Relaxed structures: Fm-3m NbC(100) on P4/mmm TiAl(001)

4 cells of NbC(100) on 5 of TiAl(001), with [01-1] along [120]; the film is strained by −0.9% and −0.9% in the plane and +0.4% along its normal. The learned potential PET-MAD placed the film on the substrate, for up to three pairs of terminations. DFT then relaxed up to 6 Å on each side of the interface, with the rest of the substrate held and the rest of the film rigid, and the same atoms of each slab alone.

The interface (15 Al, 24 C, 24 Nb and 15 Ti atoms), relaxed in r2SCAN+rVV10:
78
Lattice="2.8062 5.6124 0 -5.6124 2.8062 0 0 0 38.4" pbc="T T F"
Al -1.406 1.404 7.457
Al -4.212 4.21 7.457
Al -1.406 4.21 7.457
Al 1.4 4.21 7.457
Al -1.406 7.016 7.457
Ti -0.001 0 9.368
Ti -2.808 2.806 9.368
Ti -0.001 2.806 9.368
Ti -2.808 5.612 9.368
Ti -0.002 5.612 9.368
Al -1.405 1.403 11.408
Al -4.211 4.209 11.408
Al -1.405 4.209 11.408
Al 1.402 4.209 11.408
Al -1.405 7.015 11.408
Ti -5.607 2.807 13.414
Ti -2.815 2.806 13.414
Ti -0.002 2.813 13.414
Ti -2.808 5.612 13.44
Ti -0.001 5.605 13.414
Al -1.405 1.403 15.394
Al -4.213 4.246 15.468
Al -1.442 4.207 15.468
Al 1.439 4.211 15.468
Al -1.403 6.978 15.468
Ti 0.086 0.172 17.488
Ti -2.896 2.634 17.488
Ti -0.173 2.893 17.488
Ti 0.17 5.524 17.488
Ti -2.808 5.612 17.567
C -1.405 1.403 18.803
C -4.211 2.806 19.364
C -0.002 4.209 19.364
C -2.808 5.612 19.691
Nb 0.739 2.011 19.85
Nb -2.013 3.546 19.85
Nb 2.009 4.871 19.85
Nb -0.742 6.407 19.85
Nb -1.405 1.402 22.026
C 0.702 2.108 21.98
Nb -4.211 2.806 21.98
C -2.11 3.509 21.98
Nb -0.002 4.208 21.98
C 2.107 4.908 21.98
Nb -2.808 5.611 21.996
C -0.705 6.31 21.98
C -1.404 1.402 24.207
Nb 0.704 2.099 24.176
C -4.211 2.806 24.211
Nb -2.102 3.511 24.175
C -0.002 4.209 24.211
Nb 2.099 4.907 24.176
C -2.807 5.611 24.229
Nb -0.707 6.317 24.175
Nb -1.405 1.402 26.457
C 0.7 2.104 26.457
Nb -4.211 2.805 26.457
C -2.106 3.507 26.457
Nb -0.001 4.208 26.457
C 2.103 4.91 26.457
Nb -2.808 5.612 26.457
C -0.703 6.313 26.457
C -1.405 1.401 28.71
Nb 0.7 2.104 28.658
C -4.211 2.804 28.71
Nb -2.107 3.507 28.658
C -0.002 4.208 28.71
Nb 2.103 4.91 28.658
C -2.808 5.611 28.71
Nb -0.704 6.313 28.658
Nb -1.405 1.403 30.783
Nb -4.211 2.806 30.783
Nb -0.002 4.209 30.783
Nb -2.808 5.612 30.783
C 0.701 2.103 31.006
C -2.105 3.506 31.006
C 2.104 4.909 31.006
C -0.702 6.312 31.006

The strained slab of Fm-3m NbC(100) alone (24 C and 24 Nb atoms), relaxed in r2SCAN+rVV10:
48
Lattice="2.8062 5.6124 0 -5.6124 2.8062 0 0 0 25.6" pbc="T T F"
C -1.396 1.399 7.14
C -4.202 2.802 7.14
C 0.008 4.205 7.14
C -2.799 5.608 7.14
Nb 0.709 2.101 7.333
Nb -2.098 3.503 7.333
Nb 2.112 4.907 7.333
Nb -0.694 6.31 7.333
C 0.709 2.1 9.411
C -2.097 3.503 9.411
C 2.112 4.907 9.411
C -0.694 6.309 9.411
Nb -1.396 1.399 9.477
Nb -4.202 2.802 9.477
Nb 0.008 4.205 9.477
Nb -2.798 5.608 9.477
C -1.395 1.398 11.709
Nb 0.71 2.099 11.652
C -4.202 2.802 11.709
Nb -2.096 3.504 11.652
C 0.008 4.205 11.709
Nb 2.113 4.908 11.652
C -2.798 5.607 11.709
Nb -0.694 6.308 11.652
Nb -1.395 1.398 13.935
C 0.71 2.1 13.935
Nb -4.201 2.801 13.935
C -2.097 3.503 13.935
Nb 0.008 4.205 13.935
C 2.113 4.906 13.935
Nb -2.798 5.608 13.935
C -0.693 6.309 13.935
Nb 0.709 2.1 16.135
Nb -2.097 3.503 16.135
Nb 2.112 4.906 16.135
Nb -0.694 6.309 16.135
C -1.395 1.398 16.188
C -4.202 2.801 16.188
C 0.008 4.204 16.188
C -2.798 5.607 16.188
Nb -1.395 1.399 18.261
Nb -4.201 2.802 18.261
Nb 0.008 4.205 18.261
Nb -2.798 5.608 18.261
C 0.711 2.099 18.484
C -2.096 3.502 18.484
C 2.114 4.905 18.484
C -0.693 6.308 18.484
